Relaxed structures: amorphous Al0.9B0.1O0.33N0.78 on GaN

The learned potential PET-MAD made the insulator by melting and quenching. DFT then relaxed each cell, the stacks only partly.

A periodic stack with two interfaces, and hydrogen caps where the channel is cut (Al63B7Ga120H18N180O24), relaxed in r2SCAN:
412
Lattice="9.5674 5.5237 0 -9.5674 5.5237 0 0 0 47.7801" pbc="T T T"
Ga 4.796 2.82 0.006
Ga 0.044 5.573 0.024
Ga -1.58 8.282 0.011
Ga 1.612 8.321 0.069
Ga 0 0.023 0.177
N -3.099 1.907 0.615
N 0.054 1.907 0.624
N -4.809 4.628 0.589
N 1.64 4.638 0.644
N 4.789 4.641 0.63
N -6.336 7.371 0.577
N -3.208 7.406 0.619
N -7.942 4.638 0.715
N 7.963 4.61 0.683
N -1.608 4.721 0.65
N 0.024 7.407 0.679
N 3.215 7.433 0.675
Ga -3.174 1.853 2.567
Ga 0.004 1.863 2.586
Ga -7.959 4.604 2.633
Ga -4.789 4.605 2.555
Ga -1.601 4.621 2.581
Ga 1.602 4.606 2.581
Ga 4.782 4.608 2.586
Ga 7.963 4.6 2.614
Ga -6.375 7.361 2.567
Ga -3.193 7.364 2.583
Ga 0.002 7.368 2.611
Ga 3.196 7.374 2.603
N 0 0 3.237
N -4.784 2.762 3.237
N -1.595 2.762 3.237
N 1.595 2.762 3.237
N 4.784 2.762 3.237
N -6.378 5.524 3.237
N -3.189 5.524 3.237
N 0 5.524 3.237
N 3.189 5.524 3.237
N 6.378 5.524 3.237
N -1.595 8.286 3.237
N 1.595 8.286 3.237
Ga 0 0 5.194
Ga -4.784 2.762 5.194
Ga -1.595 2.762 5.194
Ga 1.595 2.762 5.194
Ga 4.784 2.762 5.194
Ga -6.378 5.524 5.194
Ga -3.189 5.524 5.194
Ga 0 5.524 5.194
Ga 3.189 5.524 5.194
Ga 6.378 5.524 5.194
Ga -1.595 8.286 5.194
Ga 1.595 8.286 5.194
N -3.189 1.841 5.835
N 0 1.841 5.835
N 3.189 1.841 5.835
N -7.973 4.603 5.835
N -4.784 4.603 5.835
N -1.595 4.603 5.835
N 1.595 4.603 5.835
N 4.784 4.603 5.835
N 7.973 4.603 5.835
N -3.189 7.365 5.835
N 0 7.365 5.835
N 3.189 7.365 5.835
Ga -3.189 1.841 7.792
Ga 0 1.841 7.792
Ga 3.189 1.841 7.792
Ga -7.973 4.603 7.792
Ga -4.784 4.603 7.792
Ga -1.595 4.603 7.792
Ga 1.595 4.603 7.792
Ga 4.784 4.603 7.792
Ga 7.973 4.603 7.792
Ga -3.189 7.365 7.792
Ga 0 7.365 7.792
Ga 3.189 7.365 7.792
N 0 0 8.432
N -4.784 2.762 8.432
N -1.595 2.762 8.432
N 1.595 2.762 8.432
N 4.784 2.762 8.432
N -6.378 5.524 8.432
N -3.189 5.524 8.432
N 0 5.524 8.432
N 3.189 5.524 8.432
N 6.378 5.524 8.432
N -1.595 8.286 8.432
N 1.595 8.286 8.432
Ga 0 0 10.389
Ga -4.784 2.762 10.389
Ga -1.595 2.762 10.389
Ga 1.595 2.762 10.389
Ga 4.784 2.762 10.389
Ga -6.378 5.524 10.389
Ga -3.189 5.524 10.389
Ga 0 5.524 10.389
Ga 3.189 5.524 10.389
Ga 6.378 5.524 10.389
Ga -1.595 8.286 10.389
Ga 1.595 8.286 10.389
N -3.189 1.841 11.029
N 0 1.841 11.029
N 3.189 1.841 11.029
N -7.973 4.603 11.029
N -4.784 4.603 11.029
N -1.595 4.603 11.029
N 1.595 4.603 11.029
N 4.784 4.603 11.029
N 7.973 4.603 11.029
N -3.189 7.365 11.029
N 0 7.365 11.029
N 3.189 7.365 11.029
H -3.189 1.841 12.049
H 0 1.841 12.049
H 3.189 1.841 12.049
H -7.973 4.603 12.049
H -1.595 4.603 12.049
H 4.784 4.603 12.049
H -3.189 7.365 12.049
H 0 7.365 12.049
H 3.189 7.365 12.049
H -3.189 1.841 16.009
H 0 1.841 16.009
H 3.189 1.841 16.009
H -7.973 4.603 16.009
H -1.595 4.603 16.009
H 4.784 4.603 16.009
H -3.189 7.365 16.009
H 0 7.365 16.009
H 3.189 7.365 16.009
N -3.189 1.841 17.029
N 0 1.841 17.029
N 3.189 1.841 17.029
N -7.973 4.603 17.029
N -4.784 4.603 17.029
N -1.595 4.603 17.029
N 1.595 4.603 17.029
N 4.784 4.603 17.029
N 7.973 4.603 17.029
N -3.189 7.365 17.029
N 0 7.365 17.029
N 3.189 7.365 17.029
Ga 0 0 17.669
Ga -4.784 2.762 17.669
Ga -1.595 2.762 17.669
Ga 1.595 2.762 17.669
Ga 4.784 2.762 17.669
Ga -6.378 5.524 17.669
Ga -3.189 5.524 17.669
Ga 0 5.524 17.669
Ga 3.189 5.524 17.669
Ga 6.378 5.524 17.669
Ga -1.595 8.286 17.669
Ga 1.595 8.286 17.669
N 0 0 19.626
N -4.784 2.762 19.626
N -1.595 2.762 19.626
N 1.595 2.762 19.626
N 4.784 2.762 19.626
N -6.378 5.524 19.626
N -3.189 5.524 19.626
N 0 5.524 19.626
N 3.189 5.524 19.626
N 6.378 5.524 19.626
N -1.595 8.286 19.626
N 1.595 8.286 19.626
Ga -3.189 1.841 20.266
Ga 0 1.841 20.266
Ga 3.189 1.841 20.266
Ga -7.973 4.603 20.266
Ga -4.784 4.603 20.266
Ga -1.595 4.603 20.266
Ga 1.595 4.603 20.266
Ga 4.784 4.603 20.266
Ga 7.973 4.603 20.266
Ga -3.189 7.365 20.266
Ga 0 7.365 20.266
Ga 3.189 7.365 20.266
N -3.189 1.841 22.223
N 0 1.841 22.223
N 3.189 1.841 22.223
N -7.973 4.603 22.223
N -4.784 4.603 22.223
N -1.595 4.603 22.223
N 1.595 4.603 22.223
N 4.784 4.603 22.223
N 7.973 4.603 22.223
N -3.189 7.365 22.223
N 0 7.365 22.223
N 3.189 7.365 22.223
Ga 0 0 22.863
Ga -4.784 2.762 22.863
Ga -1.595 2.762 22.863
Ga 1.595 2.762 22.863
Ga 4.784 2.762 22.863
Ga -6.378 5.524 22.863
Ga -3.189 5.524 22.863
Ga 0 5.524 22.863
Ga 3.189 5.524 22.863
Ga 6.378 5.524 22.863
Ga -1.595 8.286 22.863
Ga 1.595 8.286 22.863
N 0 0 24.82
N -4.784 2.762 24.82
N -1.595 2.762 24.82
N 1.595 2.762 24.82
N 4.784 2.762 24.82
N -6.378 5.524 24.82
N -3.189 5.524 24.82
N 0 5.524 24.82
N 3.189 5.524 24.82
N 6.378 5.524 24.82
N -1.595 8.286 24.82
N 1.595 8.286 24.82
Ga 1.584 4.592 25.434
Ga -0.001 1.833 25.474
Ga -4.786 4.599 25.46
Ga -1.593 4.593 25.451
Ga 4.778 4.605 25.469
Ga 7.971 4.607 25.47
Ga -6.375 7.359 25.465
Ga -3.199 7.367 25.494
Ga 0.005 7.364 25.457
Ga 3.181 7.36 25.473
Ga 6.381 7.357 25.459
Ga 1.592 10.124 25.474
N -0.009 1.777 27.436
N 1.527 4.52 27.354
N -4.781 4.565 27.404
N -1.607 4.552 27.389
N 4.721 4.596 27.415
N -6.373 7.318 27.41
N -0.004 7.334 27.398
N 3.15 7.32 27.438
N 6.377 7.311 27.387
N -1.624 10.095 27.412
N 1.588 10.095 27.42
N -3.227 7.352 27.526
Ga 1.585 2.684 28.029
Ga -3.177 5.465 28.029
Ga -0.026 5.48 28.016
Ga 3.082 5.465 28.025
Ga 4.791 8.223 28.03
Ga -1.581 8.262 28.029
Ga -1.617 2.7 28.071
Ga 4.717 2.787 28.126
Ga -6.375 5.473 28.07
Ga 6.327 5.479 28.092
Ga 1.569 8.27 28.108
Ga -0.019 10.972 28.109
O -3.077 5.102 29.902
N 2.586 5.146 29.928
N -0.104 5.557 29.944
N 4.827 8.162 29.936
O -1.3 8.393 29.891
N -1.561 2.63 30.008
N 4.213 3.108 30.028
B 2.83 3.707 30.038
N -6.263 5.369 30.006
N 6.367 5.41 29.996
N 1.775 2.616 30.068
N 1.592 8.269 30.067
N 0.027 10.954 30.057
Al -4.67 4.441 30.54
Al 0.036 1.761 30.561
Al -1.509 4.419 30.625
B 1.242 5.411 30.613
Al -1.639 10.028 30.649
Al 6.363 7.204 30.65
Al -0.014 7.381 30.714
Al 3.208 7.482 30.668
Al 1.66 10.081 30.719
Al -6.233 7.07 30.786
Al 5.284 4.214 31.193
N 1.306 5.809 31.931
N 6.917 4.016 32.18
N -4.418 4.652 32.324
N 0.02 1.551 32.379
O -1.306 4.16 32.402
O 6.209 7.037 32.383
N 3.485 7.513 32.38
O -0.605 7.623 32.409
N -5.593 7.1 32.513
B 0.779 0.484 32.611
N -7.946 4.978 32.552
B -4.472 6.164 32.743
N 4.316 4.654 32.832
Al 2.92 5.934 32.954
Al -4.95 3.057 33.223
Al -2.227 8.018 33.186
Al 3.342 3.118 33.343
Al 6.197 5.462 33.274
N -3.194 6.463 33.334
Al -2.745 4.647 33.35
Al 0.393 6.545 33.372
Al -0.057 2.995 33.468
N 1.67 3.527 33.961
Al -7.433 4.808 34.434
O 1.872 6.302 34.385
O -3.549 3.369 34.5
O -6.018 3.759 34.474
O -0.564 5.748 34.693
N 7.046 5.69 34.838
O -0.957 2.898 34.921
O -1.818 8.227 34.927
Al 1.098 4.852 35.089
Al -2.332 1.931 35.323
N 0.589 10.165 35.262
Al -1.248 9.959 35.396
Al -4.891 4.617 35.536
O -6.26 5.91 35.653
Al -1.797 6.586 35.839
O -3.286 5.475 36.147
O 1.153 5.031 36.792
O -2.415 1.727 37.131
Al 0.731 9.844 37.066
O -5.101 3.888 37.163
Al -6.571 6.597 37.292
N -1.142 9.88 37.279
N -1.168 6.82 37.583
N 1.51 8.226 37.638
Al 0.695 6.584 37.654
Al -3.814 4.982 37.802
N 3.028 2.837 37.94
Al 7.176 5.508 37.934
Al 3.257 8.35 38.025
Al 1.571 3.9 38.083
N -7.987 5.707 38.184
O -4.869 6.351 38.178
Al -1.642 8.457 38.316
Al -1.726 2.557 38.57
N 6.163 3.721 38.675
N 4.297 6.994 38.676
Al -4.886 8.05 38.665
N 0.058 3.094 38.91
N -3.007 3.88 39.125
Al 0.398 1.268 39.23
N 1.485 5.566 39.309
N 8.099 6.341 39.373
Al 3.322 5.864 39.644
Al -4.5 2.767 39.74
Al -7.472 4.925 39.78
N -6.131 3.787 39.978
O -0.671 8.66 39.973
Al 0.47 4.3 40.388
Al 0.295 7.112 40.401
Al 5.747 3.837 40.479
Al -2.48 4.982 40.499
Al 8.562 5.01 40.612
O -4.521 7.711 40.654
N -0.843 5.647 40.934
N -8.717 5.808 40.891
N 4.224 4.906 40.967
N 5.116 7.662 41.439
N 1.513 3.269 41.486
N 6.992 4.612 41.557
N 1.666 7.434 41.586
Al 3.25 8.354 41.634
N -3.481 5.113 41.99
Al 5.536 5.936 41.955
Al 2.993 4.093 42.069
Al 1.436 1.574 42.19
Al -4.384 6.766 42.212
Al -4.025 3.449 42.656
Al -1.486 6.022 42.795
B 1.079 7.257 42.87
Al -1.798 8.872 42.858
N -6.169 6.74 43.201
N -0.307 7.53 43.227
N -2.985 7.471 43.263
N -5.869 3.5 43.395
O 0.325 1.676 43.676
O 5.192 5.94 43.678
N -2.807 2.732 43.809
N 3.231 4.146 43.841
N -0.688 4.682 43.813
O -1.195 10.177 43.766
O 1.877 6.748 43.946
Al -1.006 2.892 43.973
Al -6.102 5.133 44.139
Al 3.297 2.535 44.652
Al 1.911 5.071 44.936
Al 6.011 6.951 44.883
Al 4.644 4.82 44.999
Al 3.196 7.723 45.018
Al -3.136 7.362 45.128
Al 0.027 7.47 45.152
Al 1.015 1.223 45.299
Al -3.147 3.915 45.325
B -0.617 4.678 45.261
Al -1.54 10.089 45.416
O 4.87 2.891 45.662
N -7.074 5.419 45.681
N -3.489 5.66 45.742
N -4.586 2.72 45.831
N 1.81 2.812 45.78
B 1.355 10.001 45.841
N -1.294 3.446 45.869
N 6.427 5.432 45.869
N 0.225 5.681 45.896
N 3.326 5.866 45.887
N -1.601 8.231 45.868
N 1.525 8.552 45.854
N 0.104 10.802 46.045
Ga -4.743 2.764 47.73
Ga 1.667 2.834 47.687
Ga -1.488 2.903 47.734
Ga -6.401 5.532 47.702
Ga -3.241 5.585 47.68
Ga 3.214 5.622 47.75
Ga 6.395 5.576 47.769

A periodic stack with two interfaces, and hydrogen caps where the channel is cut (Al63B7Ga120H18N180O24), relaxed in r2SCAN:
412
Lattice="9.5674 5.5237 0 -9.5674 5.5237 0 0 0 46.4584" pbc="T T T"
Ga -1.619 2.727 0.033
Ga 1.579 2.749 0.027
Ga 6.444 5.46 0.04
Ga -4.717 8.251 0.026
Ga -6.315 5.465 0.291
N 0.009 1.804 0.638
N 4.821 4.568 0.635
N -6.355 7.338 0.581
N 3.212 7.333 0.59
N 0.039 7.362 0.615
N -1.531 10.06 0.605
N 1.636 10.073 0.602
N -4.752 4.513 0.681
N -1.572 4.558 0.662
N 1.663 4.563 0.663
N -3.16 7.332 0.671
N 6.403 7.291 0.728
Ga -0.007 1.837 2.588
Ga 3.191 1.858 2.614
Ga -4.761 4.581 2.633
Ga -1.587 4.599 2.59
Ga 1.603 4.609 2.589
Ga 4.785 4.61 2.588
Ga -3.174 7.364 2.596
Ga 0.003 7.371 2.552
Ga 3.185 7.363 2.554
Ga 6.381 7.357 2.632
Ga -1.587 10.112 2.565
Ga 1.58 10.104 2.593
N 0 0 3.237
N -4.784 2.762 3.237
N -1.595 2.762 3.237
N 1.595 2.762 3.237
N 4.784 2.762 3.237
N -6.378 5.524 3.237
N -3.189 5.524 3.237
N 0 5.524 3.237
N 3.189 5.524 3.237
N 6.378 5.524 3.237
N -1.595 8.286 3.237
N 1.595 8.286 3.237
Ga 0 0 5.194
Ga -4.784 2.762 5.194
Ga -1.595 2.762 5.194
Ga 1.595 2.762 5.194
Ga 4.784 2.762 5.194
Ga -6.378 5.524 5.194
Ga -3.189 5.524 5.194
Ga 0 5.524 5.194
Ga 3.189 5.524 5.194
Ga 6.378 5.524 5.194
Ga -1.595 8.286 5.194
Ga 1.595 8.286 5.194
N -3.189 1.841 5.835
N 0 1.841 5.835
N 3.189 1.841 5.835
N -7.973 4.603 5.835
N -4.784 4.603 5.835
N -1.595 4.603 5.835
N 1.595 4.603 5.835
N 4.784 4.603 5.835
N 7.973 4.603 5.835
N -3.189 7.365 5.835
N 0 7.365 5.835
N 3.189 7.365 5.835
Ga -3.189 1.841 7.792
Ga 0 1.841 7.792
Ga 3.189 1.841 7.792
Ga -7.973 4.603 7.792
Ga -4.784 4.603 7.792
Ga -1.595 4.603 7.792
Ga 1.595 4.603 7.792
Ga 4.784 4.603 7.792
Ga 7.973 4.603 7.792
Ga -3.189 7.365 7.792
Ga 0 7.365 7.792
Ga 3.189 7.365 7.792
N 0 0 8.432
N -4.784 2.762 8.432
N -1.595 2.762 8.432
N 1.595 2.762 8.432
N 4.784 2.762 8.432
N -6.378 5.524 8.432
N -3.189 5.524 8.432
N 0 5.524 8.432
N 3.189 5.524 8.432
N 6.378 5.524 8.432
N -1.595 8.286 8.432
N 1.595 8.286 8.432
Ga 0 0 10.389
Ga -4.784 2.762 10.389
Ga -1.595 2.762 10.389
Ga 1.595 2.762 10.389
Ga 4.784 2.762 10.389
Ga -6.378 5.524 10.389
Ga -3.189 5.524 10.389
Ga 0 5.524 10.389
Ga 3.189 5.524 10.389
Ga 6.378 5.524 10.389
Ga -1.595 8.286 10.389
Ga 1.595 8.286 10.389
N -3.189 1.841 11.029
N 0 1.841 11.029
N 3.189 1.841 11.029
N -7.973 4.603 11.029
N -4.784 4.603 11.029
N -1.595 4.603 11.029
N 1.595 4.603 11.029
N 4.784 4.603 11.029
N 7.973 4.603 11.029
N -3.189 7.365 11.029
N 0 7.365 11.029
N 3.189 7.365 11.029
H -3.189 1.841 12.049
H 0 1.841 12.049
H 3.189 1.841 12.049
H -7.973 4.603 12.049
H -1.595 4.603 12.049
H 4.784 4.603 12.049
H -3.189 7.365 12.049
H 0 7.365 12.049
H 3.189 7.365 12.049
H -3.189 1.841 16.009
H 0 1.841 16.009
H 3.189 1.841 16.009
H -7.973 4.603 16.009
H -1.595 4.603 16.009
H 4.784 4.603 16.009
H -3.189 7.365 16.009
H 0 7.365 16.009
H 3.189 7.365 16.009
N -3.189 1.841 17.029
N 0 1.841 17.029
N 3.189 1.841 17.029
N -7.973 4.603 17.029
N -4.784 4.603 17.029
N -1.595 4.603 17.029
N 1.595 4.603 17.029
N 4.784 4.603 17.029
N 7.973 4.603 17.029
N -3.189 7.365 17.029
N 0 7.365 17.029
N 3.189 7.365 17.029
Ga 0 0 17.669
Ga -4.784 2.762 17.669
Ga -1.595 2.762 17.669
Ga 1.595 2.762 17.669
Ga 4.784 2.762 17.669
Ga -6.378 5.524 17.669
Ga -3.189 5.524 17.669
Ga 0 5.524 17.669
Ga 3.189 5.524 17.669
Ga 6.378 5.524 17.669
Ga -1.595 8.286 17.669
Ga 1.595 8.286 17.669
N 0 0 19.626
N -4.784 2.762 19.626
N -1.595 2.762 19.626
N 1.595 2.762 19.626
N 4.784 2.762 19.626
N -6.378 5.524 19.626
N -3.189 5.524 19.626
N 0 5.524 19.626
N 3.189 5.524 19.626
N 6.378 5.524 19.626
N -1.595 8.286 19.626
N 1.595 8.286 19.626
Ga -3.189 1.841 20.266
Ga 0 1.841 20.266
Ga 3.189 1.841 20.266
Ga -7.973 4.603 20.266
Ga -4.784 4.603 20.266
Ga -1.595 4.603 20.266
Ga 1.595 4.603 20.266
Ga 4.784 4.603 20.266
Ga 7.973 4.603 20.266
Ga -3.189 7.365 20.266
Ga 0 7.365 20.266
Ga 3.189 7.365 20.266
N -3.189 1.841 22.223
N 0 1.841 22.223
N 3.189 1.841 22.223
N -7.973 4.603 22.223
N -4.784 4.603 22.223
N -1.595 4.603 22.223
N 1.595 4.603 22.223
N 4.784 4.603 22.223
N 7.973 4.603 22.223
N -3.189 7.365 22.223
N 0 7.365 22.223
N 3.189 7.365 22.223
Ga 0 0 22.863
Ga -4.784 2.762 22.863
Ga -1.595 2.762 22.863
Ga 1.595 2.762 22.863
Ga 4.784 2.762 22.863
Ga -6.378 5.524 22.863
Ga -3.189 5.524 22.863
Ga 0 5.524 22.863
Ga 3.189 5.524 22.863
Ga 6.378 5.524 22.863
Ga -1.595 8.286 22.863
Ga 1.595 8.286 22.863
N 0 0 24.82
N -4.784 2.762 24.82
N -1.595 2.762 24.82
N 1.595 2.762 24.82
N 4.784 2.762 24.82
N -6.378 5.524 24.82
N -3.189 5.524 24.82
N 0 5.524 24.82
N 3.189 5.524 24.82
N 6.378 5.524 24.82
N -1.595 8.286 24.82
N 1.595 8.286 24.82
Ga -4.788 4.619 25.45
Ga 3.175 7.371 25.43
Ga -3.184 1.841 25.457
Ga -0.004 1.839 25.491
Ga 3.187 1.85 25.466
Ga -7.983 4.617 25.502
Ga -1.593 4.606 25.454
Ga 1.584 4.606 25.456
Ga 4.782 4.612 25.457
Ga 7.976 4.608 25.513
Ga -3.182 7.385 25.462
Ga -0.017 7.365 25.478
N -3.22 1.884 27.409
N -0.035 1.869 27.448
N 3.168 1.893 27.401
N -1.621 4.639 27.381
N 1.543 4.648 27.384
N -4.805 4.661 27.402
N 4.744 4.68 27.388
N -0.061 7.393 27.429
N 3.12 7.436 27.373
N -3.182 7.458 27.392
N -8.015 4.659 27.495
N 7.958 4.662 27.488
Ga -4.84 2.805 27.903
Ga 4.774 2.834 28.023
Ga -3.187 5.618 27.989
Ga 3.123 5.59 27.998
Ga 1.517 8.321 28.026
Ga -1.625 2.821 28.069
Ga 1.564 2.817 28.059
Ga -0.049 5.544 28.089
Ga -6.389 5.593 28.095
Ga 6.33 5.574 28.094
Ga -0.044 0.069 28.231
Ga -1.606 8.352 28.191
O 4.684 8.295 29.839
N 4.797 2.913 29.941
N -3.182 5.687 29.899
N 3.047 5.699 29.909
O 1.295 8.17 29.926
N -1.701 2.909 30.019
N 1.568 2.892 29.986
N -6.314 5.718 30.028
N -0.098 5.532 30.051
N 6.255 5.641 30.051
N -1.584 8.414 30.188
N -0.03 0.168 30.26
Al -3.297 3.887 30.471
Al 3.18 3.865 30.509
Al 6.341 3.819 30.645
Al 1.437 6.47 30.625
Al 4.6 6.526 30.595
Al -4.707 6.638 30.557
Al 1.679 1.113 30.689
Al -0.042 3.707 30.678
Al -1.643 6.52 30.672
Al -1.806 1.137 30.77
Al 0.22 9.393 30.929
Al -6.059 4.1 30.99
N -4.445 4.203 31.871
N 2.015 9.548 32.052
N 3.502 4.107 32.237
O -4.575 6.952 32.331
N -2.591 1.578 32.404
N 4.392 6.726 32.447
N 2.058 1.561 32.514
O 6.546 4.015 32.498
N -1.793 6.38 32.54
N 1.3 6.48 32.513
N 0.004 3.508 32.6
O -0.384 9.085 32.822
B 0.723 2.104 32.947
Al -4.102 2.708 32.909
Al 3.674 2.498 32.967
Al 2.972 5.629 33.046
Al 5.936 5.699 33.014
Al -1.938 8.16 33.13
Al -0.204 5.431 33.169
Al -3.75 5.473 33.225
Al 1.37 8.269 33.27
Al -7.249 5.407 33.365
N -0.169 1.189 33.517
Al -1.459 2.563 33.536
O -2.829 3.857 33.655
Al -0.252 10.549 34.109
N -5.664 5.223 34.259
O 2.269 7.654 34.741
N 1.362 10.005 34.739
N 3.937 2.76 34.818
N 2.88 4.989 34.898
N 5.752 5.94 34.904
O -1.822 8.143 34.91
O -4.687 2.758 34.954
B 2.612 3.546 35.075
N -0.171 5.534 35.095
Al -6.342 3.719 35.164
N -3.328 5.836 35.169
Al 4.685 4.431 35.422
Al -5.046 6.525 35.449
N -1.707 2.734 35.539
Al -3.219 3.966 35.49
O 8.178 5.038 35.45
N 1.458 2.971 35.636
Al 1.59 6.166 35.576
B 4.953 6.972 35.576
Al -1.723 6.513 35.672
Al -0.187 3.769 35.977
Al 7.418 6.534 35.973
Al -1.873 9.049 36.507
Al 1.279 10.086 36.595
N 4.484 6.764 36.883
Al 2.132 1.962 37
N 5.606 3.894 36.988
N -6.589 3.9 37.052
N -5.702 6.66 37.228
O 0.923 0.699 37.252
O -3.699 4.247 37.375
N 1.572 6.535 37.423
N -1.723 7.24 37.442
N -0.163 9.334 37.5
Al 3.066 7.691 37.645
N -0.397 4.249 37.782
Al 5.528 5.544 37.832
Al 4.417 2.78 37.947
N 7.361 6.114 37.853
O 2.714 3.453 38.015
Al 0.076 7.552 38.042
Al -5.332 4.959 38.07
Al 9.124 5.505 38.199
Al -2.257 4.487 38.348
Al 1.571 4.835 38.443
B -0.457 3.686 39.126
Al -2.574 7.368 39.059
Al 6.894 7.024 39.395
O -4.245 8.004 39.402
N 5.04 6.161 39.541
O 3.291 7.877 39.49
N -1.732 3.09 39.554
O -2.528 5.707 39.613
B 3.649 6.538 39.73
N 0.248 0.323 39.849
O 0.275 7.304 39.804
O 2.604 5.672 39.931
N 0.582 4.164 39.988
N -5.167 4.854 40.013
B 1.383 0.927 40.184
O -2.13 8.3 40.537
N 2.35 1.684 40.724
Al -3.557 5.252 41.01
Al 1.001 5.783 40.955
Al 3.663 8.925 41.023
Al -3.896 8.395 41.149
N 7.144 6.519 41.171
Al -0.488 8.237 41.16
Al 1.226 3.069 41.357
Al 8.869 5.894 41.447
Al -5.96 6 41.404
Al 5.402 5.96 41.394
Al -1.808 2.779 41.465
N -4.218 6.768 42.015
O 4.054 7.284 41.978
N -3.001 3.935 42.092
N 5.208 4.321 42.1
N -0.168 2.114 42.157
N -6.783 4.535 42.213
O 1.652 4.549 42.243
O 0.18 6.905 42.159
N -0.362 9.763 42.251
Al 1.323 9.839 43.301
Al -3.498 7.05 43.797
Al 3.475 7.279 43.77
Al -3.217 3.842 43.87
Al 4.927 4.493 43.87
Al 0.05 7.16 43.929
Al -1.401 9.969 43.876
Al -0.131 1.872 43.98
Al 1.635 4.612 43.999
N 1.734 8.201 44.306
N 3.343 5.419 44.435
N -1.595 8.137 44.381
N -9.439 5.535 44.471
N 6.518 5.536 44.481
B 6.46 7.029 44.486
N 5.179 7.862 44.529
N -1.913 2.406 44.569
O 1.29 2.875 44.606
N -3.46 5.462 44.644
N 0.231 5.53 44.625
O -4.511 8.364 44.615
Ga -1.58 8.196 46.349
Ga 1.636 8.228 46.281
Ga -9.508 5.49 46.387
Ga -3.158 5.49 46.448
Ga 0.029 5.481 46.436
Ga 3.234 5.491 46.389
Ga 4.849 8.195 46.451
